Relaxed structures: Fm-3m NiO(100) on F-43m InP(100)

2 cells of NiO(100) on 2 of InP(100), with [011] along [001]; the film is strained by +0.4% and +0.2% in the plane and +0.1% along its normal. The learned potential PET-MAD placed the film on the substrate, for up to three pairs of terminations. DFT then relaxed up to 6 Å on each side of the interface, with the rest of the substrate held and the rest of the film rigid, and the same atoms of each slab alone.

The strained slab of Fm-3m NiO(100) alone (36 Ni and 36 O atoms), relaxed in r2SCAN+rVV10:
72
Lattice="4.162 4.162 0 -4.162 4.162 0 0 0 30.24" pbc="T T F"
Ni 0.011 2.067 6.832
Ni -2.07 4.149 6.832
Ni 2.092 4.149 6.832
O 0.008 4.15 6.816
O -2.073 6.233 6.816
Ni 0.011 6.229 6.832
O 2.09 6.233 6.816
O 0.008 8.312 6.816
O 0.002 2.077 8.883
O -2.079 4.158 8.883
Ni 0.003 4.157 8.868
O 2.083 4.158 8.883
Ni -2.078 6.238 8.868
O 0.002 6.239 8.883
Ni 2.084 6.238 8.868
Ni 0.003 8.319 8.868
Ni 0.003 2.078 10.959
O -4.159 4.159 10.963
Ni -2.078 4.158 10.959
O 0.003 4.159 10.963
Ni 2.084 4.158 10.959
O -2.078 6.239 10.963
Ni 0.003 6.24 10.959
O 2.084 6.239 10.963
Ni -2.078 2.078 13.045
O 0.004 2.078 13.045
Ni -4.159 4.159 13.045
O -2.078 4.159 13.045
Ni 0.004 4.159 13.045
O 2.085 4.159 13.045
Ni -2.078 6.24 13.045
O 0.003 6.24 13.045
O 0 0.001 15.121
O -2.081 2.082 15.121
Ni 0 2.082 15.121
O 2.081 2.082 15.121
Ni -2.081 4.162 15.121
O 0 4.162 15.121
Ni 2.081 4.162 15.121
Ni 0 6.244 15.121
Ni -0.004 0.004 17.197
Ni -2.085 2.085 17.197
O -0.004 2.085 17.197
Ni 2.077 2.085 17.197
O -2.085 4.166 17.197
Ni -0.004 4.166 17.197
O 2.077 4.166 17.197
O -0.004 6.247 17.197
O -0.004 0.003 19.285
Ni -0.004 2.084 19.303
O 2.077 2.084 19.285
Ni -2.085 4.165 19.302
O -0.004 4.165 19.285
Ni 2.077 4.165 19.303
Ni -0.004 6.246 19.302
O 2.077 6.246 19.285
O -0.005 2.083 21.383
Ni 2.076 2.083 21.402
O -2.087 4.164 21.381
Ni -0.005 4.164 21.403
O 2.076 4.164 21.383
Ni 4.157 4.164 21.402
O -0.006 6.245 21.381
Ni 2.076 6.245 21.403
Ni -0.004 2.082 23.496
O 2.077 2.082 23.509
Ni -2.085 4.163 23.495
O -0.004 4.162 23.51
Ni 2.077 4.163 23.496
O 4.158 4.163 23.509
Ni -0.004 6.244 23.495
O 2.077 6.244 23.51

The interface (16 In, 36 Ni, 36 O and 16 P atoms), relaxed in r2SCAN+rVV10:
104
Lattice="4.162 4.162 0 -4.162 4.162 0 0 0 57.6" pbc="T T F"
P 0.004 6.188 6.934
In -1.606 6.25 8.757
In 1.603 6.253 8.767
P -2.086 4.17 10.168
P 2.081 4.167 10.165
In -0.003 0.025 11.664
In -0.002 4.137 11.659
P 0 2.081 13.128
P 0 6.243 13.128
In -2.081 2.081 14.6
In 2.081 2.081 14.6
P -2.081 4.162 16.071
P 2.081 4.162 16.071
In 0 0 17.543
In 0 4.162 17.543
P 0 2.081 19.014
P 0 6.243 19.014
In -2.081 2.081 20.486
In 2.081 2.081 20.486
P -2.081 4.162 21.957
P 2.081 4.162 21.957
In 0 0 23.428
In 0 4.162 23.428
P 0 2.081 24.9
P 0 6.243 24.9
In -2.094 2.116 26.403
In 2.101 2.108 26.443
P 2.058 4.229 27.947
P -2.14 4.171 27.963
In -0.05 3.774 29.397
In -0.065 0.514 29.465
P 0.656 2.186 31.176
Ni 0.113 2.398 33.545
O 0.124 0.31 33.743
O -1.972 2.414 33.722
Ni -1.952 4.492 33.733
O 0.124 4.507 33.713
Ni 2.21 4.489 33.737
Ni 0.128 6.569 33.739
O 2.224 2.415 33.754
O 0.114 2.429 35.74
Ni 0.116 0.353 35.767
Ni -1.956 2.428 35.757
Ni 2.188 2.428 35.769
O -1.965 4.509 35.78
Ni 0.116 4.499 35.754
O 2.193 4.513 35.782
O 0.115 6.59 35.789
O 0.109 0.36 37.846
O -1.969 2.439 37.846
Ni 0.109 2.44 37.833
O 2.189 2.439 37.847
Ni -1.971 4.519 37.845
O 0.109 4.518 37.845
Ni 2.189 4.521 37.846
Ni 0.111 6.6 37.844
Ni 0.104 0.364 39.914
Ni -1.977 2.446 39.914
O 0.104 2.446 39.914
Ni 2.185 2.446 39.914
O -1.977 4.527 39.914
Ni 0.104 4.527 39.914
O 2.185 4.527 39.914
O 0.104 6.608 39.914
O 0.1 0.368 41.99
O -1.981 2.449 41.99
Ni 0.1 2.449 41.99
O 2.181 2.449 41.99
Ni -1.981 4.53 41.99
O 0.1 4.53 41.99
Ni 2.181 4.53 41.99
Ni 0.1 6.611 41.99
Ni 0.097 0.372 44.066
Ni -1.984 2.453 44.066
O 0.097 2.453 44.066
Ni 2.178 2.453 44.066
O -1.984 4.534 44.066
Ni 0.097 4.534 44.066
O 2.178 4.534 44.066
O 0.097 6.615 44.066
O 0.096 0.371 46.155
O -1.984 2.452 46.154
Ni 0.097 2.452 46.172
O 2.177 2.451 46.155
Ni -1.984 4.532 46.172
O 0.097 4.533 46.154
Ni 2.178 4.533 46.172
Ni 0.097 6.614 46.172
Ni 0.095 0.37 48.272
Ni -1.986 2.45 48.272
O 0.095 2.45 48.251
Ni 2.176 2.451 48.272
O -1.986 4.532 48.253
Ni 0.095 4.532 48.272
O 2.176 4.532 48.251
O 0.095 6.613 48.253
O 0.096 0.368 50.379
O -1.985 2.45 50.379
Ni 0.096 2.449 50.364
O 2.177 2.449 50.379
Ni -1.985 4.53 50.366
O 0.096 4.531 50.379
Ni 2.178 4.53 50.364
Ni 0.096 6.611 50.366
